Relaxed surfaces of YS2Sr (P4/nmm)

Miller indices refer to the conventional cell with roughly a = 4.1 Å, c = 11.5 Å. A slab's termination, or an adsorbate's site, needn't be the most stable one. Unless it was free, the lattice is the bulk crystal's, which may come from another functional.

A (001) slab (4 S, 2 Sr and 2 Y atoms), relaxed in r2SCAN+rVV10:
8
Lattice="4.0563 0 0 0 4.0563 0 0 0 23.9495" pbc="T T F"
Sr 3.042 3.042 7.749
S 1.014 1.014 7.756
Y 1.014 1.014 10.611
S 3.042 3.042 10.602
S 1.014 1.014 13.347
Y 3.042 3.042 13.339
Sr 1.014 1.014 16.201
S 3.042 3.042 16.194

A (001) slab with S2Sr2 beyond the crystal's formula (6 S, 4 Sr and 2 Y atoms), relaxed in r2SCAN+rVV10:
12
Lattice="4.0563 0 0 0 4.0563 0 0 0 30.0376" pbc="T T F"
S 3.042 3.042 7.717
Sr 1.014 1.014 7.801
Sr 3.042 3.042 10.747
S 1.014 1.014 10.825
S 3.042 3.042 13.647
Y 1.014 1.014 13.659
S 1.014 1.014 16.39
Y 3.042 3.042 16.379
S 3.042 3.042 19.213
Sr 1.014 1.014 19.291
Sr 3.042 3.042 22.237
S 1.014 1.014 22.321
